Relaxed structures from a DFT study of Ti on Ga's site at the threading screw (c-type) dislocation in GaN (P63mc)

They can include metastable forms and reference structures, such as a clean host or a free molecule. Learned potentials proposed many of the starting structures, and made any amorphous part.

The defect in the dipole's cell (Ga335N336Ti, net moment 1 μB), relaxed in r2SCAN:
672
Lattice="17.5781 -19.2567 2.5678 20.6375 19.2567 -2.5087 0 0 10.3674" pbc="T T T"
N 16.963 10.535 -1.303
N 23.308 10.571 -1.319
N 15.379 13.296 -1.309
N 24.894 13.333 -1.298
N 20.135 10.554 -1.234
N 18.542 13.313 -1.144
N 21.718 13.328 -1.147
N 23.29 16.095 -0.978
Ga 13.749 8.691 -0.883
Ga 26.519 8.734 -0.937
N 20.114 16.084 -0.909
Ga 24.909 6.007 -0.753
Ga 24.924 11.479 -0.75
Ga 16.942 8.698 -0.664
Ga 23.324 8.734 -0.698
Ga 15.347 11.441 -0.743
Ga 15.346 5.945 -0.65
Ga 21.733 5.976 -0.553
Ga 20.135 8.715 -0.603
Ga 18.536 11.455 -0.588
Ga 21.729 11.471 -0.595
Ga 18.543 5.96 -0.52
Ga 16.939 14.198 -0.497
Ga 23.321 14.222 -0.503
Ga 20.128 14.211 -0.427
Ga 16.959 3.209 -0.338
Ga 20.152 3.22 -0.313
N 4.247 3.239 -0.239
Ga 18.525 16.954 -0.182
Ga 21.706 16.964 -0.2
Ga 12.203 0.461 0.019
Ga 15.393 0.465 -0.017
Ga 18.584 0.468 -0.017
N 32.821 3.216 -0.003
N 7.495 3.229 0.068
N 9.266 0.386 0.236
Ga 2.632 2.287 0.245
Ga 23.4 -2.254 0.369
Ga 5.828 2.286 0.362
Ga 34.459 2.267 0.411
N 31.232 5.967 0.426
Ga 13.829 -2.283 0.473
N 29.6 3.203 0.515
N 9.053 5.95 0.52
N 28.311 -3.164 0.626
Ga 26.611 -2.232 0.645
Ga 31.272 2.292 0.675
N 10.621 8.706 0.73
N 29.655 8.733 0.69
Ga 24.985 -5.012 0.818
N 8.949 -3.143 0.768
N 10.742 3.213 0.816
Ga 32.871 5.027 0.825
N 28.06 5.966 0.837
N 29.792 -5.961 0.906
N 7.429 -5.92 0.903
Ga 12.245 -5.021 0.895
Ga 10.636 -2.242 0.93
Ga 9.053 2.384 0.879
Ga 7.394 5.03 0.886
N 12.223 5.944 0.989
N 26.482 8.734 1.019
Ga 10.651 -7.766 1.117
Ga 26.568 -7.783 1.126
N 13.792 8.698 1.073
N 26.516 3.146 1.178
Ga 29.699 5.023 1.226
N 24.904 5.952 1.201
Ga 8.985 7.776 1.175
N 15.383 11.452 1.212
N 24.896 11.499 1.205
Ga 9.063 -4.982 1.349
Ga 28.153 -5.003 1.286
N 5.813 -3.161 1.314
N 31.386 -3.191 1.335
N 15.374 5.92 1.307
N 16.961 8.692 1.29
N 23.311 8.723 1.256
N 13.805 3.136 1.44
Ga 10.584 5.021 1.405
N 18.553 5.934 1.435
N 21.731 5.947 1.402
N 20.136 8.708 1.351
N 18.548 11.465 1.365
N 21.721 11.482 1.359
Ga 7.477 -7.767 1.471
Ga 29.736 -7.803 1.513
N 28.462 0.196 1.521
N 23.341 3.175 1.53
Ga 28.111 7.801 1.482
N 16.968 14.223 1.456
N 20.132 14.236 1.527
N 23.304 14.253 1.452
N 34.522 -3.178 1.607
Ga 28.16 2.18 1.56
N 16.977 3.164 1.619
N 20.16 3.176 1.643
Ga 12.163 7.782 1.565
N 7.163 -0.368 1.665
Ga 26.538 5.032 1.703
Ga 13.755 10.53 1.7
Ga 26.521 10.566 1.684
Ga 31.335 -5.076 1.801
Ga 5.876 -5.029 1.776
N 4.163 -0.39 1.816
Ga 24.931 7.805 1.794
N 18.543 16.99 1.772
N 21.709 17.001 1.755
Ga 7.397 -2.251 1.886
Ga 29.792 -2.343 1.927
N 1.02 -0.41 1.877
N 29.742 -0.357 1.872
N 15.419 0.393 1.939
N 18.597 0.415 1.939
N 21.787 0.417 1.926
N 25.003 0.377 1.854
Ga 13.754 5.024 1.877
Ga 15.348 7.778 1.86
Ga 16.948 10.527 1.928
Ga 23.333 10.558 1.91
Ga 15.36 13.261 1.925
Ga 24.928 13.318 1.929
N 32.878 -0.4 1.963
N 36.062 -0.416 1.969
N 12.255 0.29 1.974
Ga 23.343 5.051 2.014
Ga 18.545 7.789 1.997
Ga 21.74 7.801 1.974
Ga 20.14 10.544 1.996
Ga 12.232 2.219 2.056
Ga 16.953 5.038 2.092
Ga 20.149 5.047 2.133
Ga 18.543 13.282 2.086
Ga 21.734 13.3 2.082
Ga 4.25 -2.279 2.194
N 20.211 -2.331 2.245
Ga 24.954 2.29 2.152
N 2.617 2.35 2.202
Ga 23.323 16.056 2.249
N 15.395 -16.034 2.32
N 18.607 -16.026 2.265
N 17.02 -2.339 2.266
N 23.413 -2.337 2.327
Ga 32.929 -2.309 2.287
Ga 8.807 0.343 2.314
Ga 15.386 2.285 2.311
Ga 21.761 2.304 2.34
N 5.804 2.38 2.312
Ga 20.131 16.038 2.32
N 13.839 -2.362 2.424
Ga 18.57 2.297 2.374
N 34.435 2.331 2.37
N 17 -13.293 2.505
N 20.211 -13.287 2.519
N 18.615 -5.074 2.479
N 21.813 -5.069 2.538
N 13.792 -13.292 2.638
N 18.608 -10.552 2.608
N 17.011 -7.815 2.624
N 20.213 -7.811 2.621
N 15.42 -5.081 2.574
N 26.639 -2.392 2.633
Ga 2.602 0.461 2.605
Ga 5.718 0.474 2.591
N 31.213 2.372 2.635
N 23.426 -13.289 2.705
N 15.403 -10.554 2.674
N 21.815 -10.549 2.696
Ga 13.85 -0.46 2.746
Ga 17.012 -0.455 2.685
Ga 26.554 -0.496 2.667
Ga 20.191 -0.448 2.674
Ga 23.378 -0.441 2.675
Ga 34.484 0.439 2.747
Ga 37.656 0.452 2.697
Ga 17.014 -16.975 2.822
N 13.813 -7.815 2.78
N 23.414 -7.807 2.776
N 12.232 -5.09 2.847
N 25.011 -5.066 2.772
Ga 31.343 0.479 2.803
N 8.964 2.27 2.834
N 7.421 5.059 2.839
N 32.843 5.064 2.781
N 12.201 -10.536 2.884
N 25.019 -10.548 2.94
N 10.68 -2.42 2.89
Ga 18.617 -3.203 2.966
Ga 21.8 -3.193 3.005
Ga 4.202 3.212 2.987
Ga 15.416 -14.227 3.125
Ga 18.606 -14.223 3.068
N 10.609 -7.769 3.075
N 26.61 -7.789 3.082
Ga 15.446 -3.211 3.056
Ga 10.722 -0.534 3.105
N 9.031 7.765 3.132
Ga 21.793 -14.221 3.158
Ga 17.014 -11.473 3.234
Ga 20.2 -11.468 3.247
Ga 17.027 -5.963 3.196
Ga 20.207 -5.955 3.182
N 28.223 -5.032 3.245
Ga 24.984 -3.185 3.2
Ga 32.862 3.19 3.231
N 29.639 5.046 3.186
Ga 15.429 -8.721 3.331
Ga 18.612 -8.715 3.256
Ga 21.795 -8.711 3.335
Ga 23.386 -5.951 3.329
N 9.009 -4.989 3.31
Ga 7.378 3.178 3.28
Ga 13.826 -11.469 3.37
Ga 23.385 -11.468 3.418
N 7.431 -7.752 3.429
Ga 13.853 -5.973 3.371
Ga 12.304 -3.24 3.354
N 10.627 4.97 3.366
N 28.067 7.803 3.44
Ga 12.238 -8.703 3.549
N 29.787 -7.794 3.47
N 27.934 2.333 3.52
N 12.203 7.751 3.523
Ga 10.647 -11.464 3.641
Ga 24.976 -8.711 3.567
Ga 31.287 5.951 3.648
N 26.485 10.57 3.64
Ga 10.655 -5.932 3.71
Ga 26.561 -5.945 3.662
N 5.841 -4.978 3.735
Ga 29.644 3.21 3.741
N 26.45 5.065 3.653
Ga 8.979 5.922 3.744
N 24.89 7.812 3.748
N 13.787 10.527 3.655
N 31.399 -5.055 3.755
N 29.911 -2.306 3.833
N 7.427 -2.171 3.845
N 13.796 4.985 3.835
N 15.375 7.763 3.815
Ga 9.061 -8.694 3.869
Ga 28.149 -8.718 3.919
Ga 28.195 -3.221 3.873
N 21.721 7.797 3.927
Ga 29.7 8.722 3.917
N 16.959 10.539 3.881
N 20.134 10.555 3.95
N 23.308 10.568 3.864
N 15.365 13.305 3.88
N 24.893 13.332 3.886
Ga 9.08 -3.164 3.972
N 12.243 2.176 4.001
Ga 10.567 3.135 4.008
N 16.966 5.011 4.046
N 23.3 5.037 3.968
N 18.549 7.781 3.951
Ga 10.57 8.692 3.957
N 18.538 13.315 4.041
N 21.716 13.328 4.037
Ga 29.745 -5.976 4.134
Ga 7.477 -5.929 4.13
N 24.853 2.266 4.103
N 20.137 5.026 4.086
Ga 28.102 5.974 4.067
N 32.979 -2.274 4.237
N 4.252 -2.232 4.151
Ga 12.154 5.927 4.216
Ga 26.518 8.73 4.247
N 23.288 16.095 4.207
N 15.384 2.245 4.264
N 18.559 2.262 4.328
N 21.723 2.269 4.294
Ga 13.749 8.691 4.301
N 20.107 16.085 4.277
Ga 26.464 3.28 4.391
Ga 24.911 5.996 4.43
Ga 15.341 11.446 4.442
Ga 24.924 11.478 4.434
Ga 5.896 -3.175 4.538
N 5.848 0.535 4.524
Ga 27.995 0.674 4.514
Ga 15.346 5.945 4.534
Ga 16.94 8.7 4.52
Ga 23.325 8.731 4.485
Ga 31.378 -3.288 4.58
N 16.981 -0.493 4.64
N 20.164 -0.487 4.629
N 23.325 -0.487 4.629
N 26.463 -0.434 4.639
N 2.644 0.501 4.558
Ga 21.732 5.976 4.631
Ga 20.135 8.716 4.581
Ga 18.534 11.457 4.596
Ga 21.729 11.471 4.589
N 13.78 -0.509 4.703
N 31.433 0.485 4.737
N 34.516 0.48 4.702
N 37.676 0.489 4.652
Ga 13.746 3.196 4.662
Ga 18.542 5.961 4.664
Ga 16.931 14.202 4.686
Ga 23.32 14.222 4.681
N 17.001 -16.921 4.779
Ga 34.532 -3.239 4.835
Ga 29.85 -0.563 4.835
Ga 16.956 3.21 4.846
Ga 23.323 3.239 4.758
Ga 20.125 14.211 4.757
N 18.602 -3.23 4.921
Ga 7.508 -0.402 4.904
N 4.249 3.24 4.945
Ga 20.145 3.222 4.871
N 18.602 -14.178 5.022
N 15.395 -3.233 5.013
N 21.807 -3.227 4.962
Ga 4.259 -0.449 5.049
Ga 18.512 16.954 5.004
Ga 21.702 16.964 4.985
N 15.401 -14.186 5.08
N 21.8 -14.168 5.112
N 20.213 -5.967 5.137
Ga 1.062 -0.463 5.107
N 10.467 -0.407 5.087
Ga 24.894 0.515 5.076
N 17.005 -11.446 5.188
N 20.208 -11.441 5.2
N 18.61 -8.706 5.209
N 17.007 -5.97 5.15
N 25.017 -3.223 5.161
Ga 32.956 -0.513 5.207
Ga 36.104 -0.479 5.201
Ga 12.201 0.461 5.203
Ga 15.389 0.465 5.167
Ga 18.573 0.468 5.167
Ga 21.747 0.479 5.151
N 32.828 3.22 5.189
N 13.802 -11.448 5.325
N 15.404 -8.708 5.285
N 21.815 -8.708 5.289
N 13.797 -5.962 5.327
N 23.42 -5.968 5.286
N 12.168 -3.205 5.318
N 7.496 3.229 5.252
N 23.411 -11.45 5.372
N 9.266 0.386 5.42
Ga 2.634 2.288 5.429
Ga 15.413 -16.06 5.547
Ga 18.6 -16.051 5.493
N 12.2 -8.699 5.505
N 25.016 -8.721 5.524
Ga 17.009 -2.285 5.495
Ga 20.195 -2.28 5.473
Ga 5.829 2.286 5.546
N 10.61 -11.456 5.597
N 26.617 -5.966 5.621
Ga 23.378 -2.264 5.553
Ga 34.469 2.268 5.592
N 31.235 5.967 5.606
Ga 17.009 -13.304 5.734
Ga 20.193 -13.297 5.748
N 10.591 -5.932 5.669
Ga 18.61 -5.036 5.708
Ga 13.827 -2.284 5.657
N 29.61 3.191 5.697
N 9.053 5.95 5.703
Ga 18.606 -10.546 5.838
N 9.019 -8.694 5.826
Ga 15.427 -5.038 5.804
Ga 21.795 -5.031 5.767
N 28.243 -3.214 5.814
Ga 26.559 -2.274 5.831
Ga 31.29 2.238 5.844
Ga 13.826 -13.305 5.867
Ga 23.376 -13.304 5.931
Ga 15.421 -10.549 5.904
Ga 21.791 -10.546 5.925
N 28.195 -8.731 5.876
Ga 17.017 -7.793 5.854
Ga 20.203 -7.79 5.851
N 10.621 8.707 5.913
N 29.654 8.733 5.874
Ga 13.833 -7.79 6.01
Ga 23.387 -7.791 6.004
Ga 24.971 -5.026 6
N 8.948 -3.143 5.952
N 10.742 3.213 6
Ga 32.873 5.024 6.01
N 28.059 5.964 6.023
Ga 12.238 -10.542 6.11
N 29.783 -5.964 6.089
N 7.428 -5.921 6.087
Ga 12.243 -5.022 6.078
Ga 10.635 -2.243 6.115
Ga 9.053 2.384 6.063
Ga 7.394 5.03 6.07
Ga 24.977 -10.558 6.167
N 12.223 5.945 6.173
N 26.481 8.735 6.202
Ga 10.649 -7.768 6.301
Ga 26.561 -7.793 6.309
N 26.467 3.185 6.333
N 13.792 8.701 6.257
Ga 29.708 5.028 6.404
N 24.893 5.965 6.382
Ga 8.985 7.777 6.359
N 23.307 8.728 6.438
N 15.377 11.462 6.396
N 24.895 11.5 6.389
Ga 9.062 -4.983 6.533
Ga 28.131 -5.032 6.47
N 5.811 -3.161 6.498
N 31.344 -3.173 6.524
N 15.373 5.922 6.49
N 16.959 8.696 6.474
N 20.133 8.711 6.534
N 18.545 11.468 6.549
N 21.718 11.485 6.542
N 13.803 3.137 6.623
Ga 10.584 5.022 6.589
N 18.55 5.936 6.619
N 21.726 5.951 6.585
N 16.961 14.228 6.639
N 23.302 14.254 6.636
Ga 7.476 -7.769 6.655
Ga 29.734 -7.805 6.696
N 23.328 3.183 6.714
Ga 12.163 7.783 6.749
Ga 28.111 7.802 6.667
N 20.127 14.238 6.711
N 34.505 -3.174 6.792
N 7.162 -0.368 6.85
N 29.576 -0.353 6.848
Ga 28.133 2.303 6.751
N 16.975 3.165 6.803
N 20.154 3.179 6.827
Ga 26.521 5.051 6.889
Ga 13.753 10.533 6.884
Ga 26.521 10.567 6.868
N 21.704 17.001 6.939
Ga 31.314 -5.059 6.987
Ga 5.875 -5.029 6.96
Ga 29.689 -2.302 6.981
N 4.161 -0.39 7
N 24.95 0.4 7.038
Ga 15.347 7.78 7.044
Ga 24.926 7.813 6.978
N 18.53 16.991 6.957
Ga 7.396 -2.251 7.07
N 1.014 -0.41 7.063
N 28.281 0.307 7.079
N 15.417 0.393 7.123
N 18.591 0.416 7.123
N 21.77 0.42 7.11
Ga 13.753 5.025 7.061
Ga 16.944 10.532 7.11
Ga 23.331 10.562 7.094
Ga 15.35 13.274 7.105
Ga 24.927 13.319 7.113
N 32.82 -0.403 7.173
N 36.046 -0.416 7.159
N 12.254 0.29 7.158
Ga 12.231 2.219 7.24
Ga 23.337 5.058 7.199
Ga 18.543 7.791 7.181
Ga 21.737 7.805 7.158
Ga 20.137 10.546 7.18
Ga 24.944 2.312 7.344
Ga 16.952 5.039 7.276
Ga 20.146 5.05 7.316
Ga 18.538 13.285 7.269
Ga 21.731 13.303 7.266
N 18.611 -16.024 7.448
Ga 4.247 -2.279 7.378
N 17.017 -2.339 7.45
N 20.205 -2.33 7.429
N 2.616 2.35 7.386
Ga 23.32 16.058 7.433
N 15.402 -16.03 7.503
N 23.401 -2.331 7.513
Ga 32.895 -2.31 7.468
Ga 8.805 0.343 7.498
Ga 15.384 2.286 7.495
Ga 21.754 2.307 7.524
N 34.433 2.327 7.55
N 5.803 2.38 7.495
Ga 20.123 16.041 7.503
N 13.838 -2.362 7.608
Ga 18.567 2.298 7.558
N 17.002 -13.291 7.688
N 20.212 -13.287 7.703
N 18.613 -5.074 7.663
N 21.81 -5.069 7.722
N 13.793 -13.29 7.824
N 18.608 -10.551 7.791
N 17.011 -7.815 7.808
N 20.213 -7.811 7.805
N 15.419 -5.081 7.757
N 26.602 -2.403 7.806
Ga 26.457 -0.523 7.838
Ga 2.598 0.461 7.789
Ga 5.716 0.474 7.775
N 31.202 2.316 7.827
N 23.426 -13.289 7.889
N 15.403 -10.554 7.858
N 21.815 -10.55 7.88
Ga 13.849 -0.46 7.93
Ga 17.009 -0.454 7.87
Ga 20.183 -0.447 7.86
Ga 23.355 -0.434 7.868
Ga 34.443 0.434 7.924
Ga 37.645 0.451 7.881
Ga 17.019 -16.974 8.006
N 13.813 -7.815 7.964
N 23.413 -7.808 7.959
N 12.232 -5.09 8.031
N 25.003 -5.07 7.957
Ga 31.157 0.393 7.955
N 8.964 2.27 8.018
N 32.84 5.05 7.966
N 7.422 5.06 8.023
N 12.201 -10.536 8.066
N 25.019 -10.548 8.124
N 10.679 -2.42 8.074
Ga 15.445 -3.211 8.24
Ga 18.614 -3.203 8.15
Ga 21.794 -3.193 8.19
Ga 4.202 3.212 8.171
Ga 15.418 -14.226 8.31
Ga 18.607 -14.222 8.252
Ga 21.794 -14.221 8.342
N 10.608 -7.77 8.258
N 26.608 -7.787 8.267
Ga 10.721 -0.534 8.288
N 9.031 7.766 8.316
Ga 17.015 -11.472 8.418
Ga 20.201 -11.468 8.431
Ga 18.612 -8.715 8.44
Ga 17.027 -5.963 8.38
Ga 20.205 -5.955 8.367
N 28.215 -5.03 8.431
Ga 24.965 -3.194 8.393
Ga 32.848 3.162 8.4
N 29.66 5.083 8.36
Ga 15.429 -8.721 8.515
Ga 21.794 -8.712 8.519
Ga 23.381 -5.954 8.515
N 9.008 -4.989 8.494
Ga 12.303 -3.24 8.538
Ga 7.378 3.178 8.464
Ga 13.826 -11.469 8.554
Ga 23.385 -11.468 8.602
N 7.43 -7.751 8.612
Ga 13.853 -5.973 8.554
N 10.627 4.971 8.55
N 28.069 7.811 8.622
Ga 12.238 -8.702 8.732
N 29.785 -7.79 8.653
N 27.952 2.523 8.668
N 12.203 7.752 8.707
Ga 10.648 -11.463 8.823
Ga 24.976 -8.71 8.751
N 26.444 5.093 8.841
Ga 31.3 5.967 8.834
N 13.789 10.527 8.839
N 26.486 10.573 8.823
Ga 10.654 -5.932 8.893
Ga 26.557 -5.943 8.85
N 5.841 -4.978 8.918
N 31.381 -5.031 8.941
N 29.859 -2.221 8.94
Ga 29.69 3.26 8.927
Ga 8.979 5.923 8.927
N 24.887 7.822 8.932
Ga 28.188 -3.207 9.024
N 7.426 -2.171 9.029
N 13.796 4.985 9.018
N 15.376 7.763 8.999
Ga 9.061 -8.693 9.053
Ga 28.148 -8.716 9.102
N 18.55 7.78 9.134
N 21.721 7.797 9.111
Ga 10.571 8.694 9.14
Ga 29.703 8.726 9.1
Ga 9.079 -3.164 9.156
Ga 28.169 0.726 9.207
N 12.244 2.176 9.185
Ga 10.568 3.136 9.192
N 16.967 5.01 9.23
N 23.301 5.041 9.152
Ga 28.106 5.982 9.247
Ga 29.738 -5.972 9.318
Ga 7.476 -5.929 9.313
N 4.249 -2.232 9.334
N 24.881 2.288 9.293
N 20.138 5.025 9.27
N 32.955 -2.273 9.42
N 15.387 2.245 9.448
Ga 12.155 5.927 9.4
N 18.564 2.262 9.512
N 21.733 2.27 9.477
Ga 26.477 3.312 9.607
Ga 5.895 -3.175 9.722
Ga 31.323 -3.25 9.735
N 2.638 0.5 9.741
N 5.846 0.535 9.707
N 16.988 -0.491 9.825
N 20.182 -0.483 9.815
N 23.373 -0.469 9.822
N 26.583 -0.364 9.772
N 37.661 0.488 9.836
Ga 13.748 3.196 9.846
N 13.782 -0.509 9.886
N 34.474 0.482 9.879
Ga 23.334 3.239 9.94
N 16.999 -16.922 9.963
Ga 34.515 -3.236 10.017
N 31.283 0.446 9.964
N 18.608 -3.227 10.106
N 21.822 -3.219 10.147
Ga 7.508 -0.402 10.087
N 18.602 -14.178 10.206
N 15.398 -3.232 10.197
Ga 4.256 -0.449 10.232
Ga 24.982 0.517 10.25
N 15.401 -14.189 10.265
N 21.801 -14.167 10.296
N 17.009 -5.969 10.334
N 20.219 -5.964 10.321
Ti 29.784 -0.644 10.275
Ga 1.053 -0.462 10.289
N 10.468 -0.406 10.271
Ga 21.774 0.481 10.336
N 17.006 -11.446 10.372
N 20.209 -11.44 10.384
N 18.612 -8.705 10.393
N 25.054 -3.2 10.353
Ga 32.912 -0.511 10.369
Ga 36.08 -0.476 10.378
N 13.802 -11.452 10.509
N 15.405 -8.708 10.469
N 21.819 -8.704 10.473
N 13.799 -5.96 10.511
N 23.431 -5.959 10.471
N 12.17 -3.204 10.502
N 23.413 -11.448 10.557
Ga 15.409 -16.065 10.73
Ga 18.599 -16.052 10.676
N 12.203 -8.695 10.688
N 25.021 -8.714 10.708
Ga 17.014 -2.284 10.679
Ga 20.205 -2.278 10.657
N 10.617 -11.445 10.779
N 26.634 -5.949 10.809
Ga 17.009 -13.305 10.917
Ga 20.193 -13.297 10.932
N 10.592 -5.93 10.852
Ga 18.614 -5.035 10.892
Ga 13.824 -13.313 11.048
Ga 18.606 -10.546 11.022
N 9.021 -8.691 11.009
Ga 17.019 -7.793 11.038
Ga 20.205 -7.788 11.035
Ga 15.429 -5.037 10.988
Ga 21.802 -5.026 10.951
Ga 23.377 -13.302 11.114
Ga 15.421 -10.551 11.087
Ga 21.793 -10.544 11.109
N 28.198 -8.729 11.059
Ga 13.835 -7.788 11.194
Ga 23.391 -7.785 11.189
Ga 12.243 -10.537 11.295
Ga 24.979 -10.554 11.351
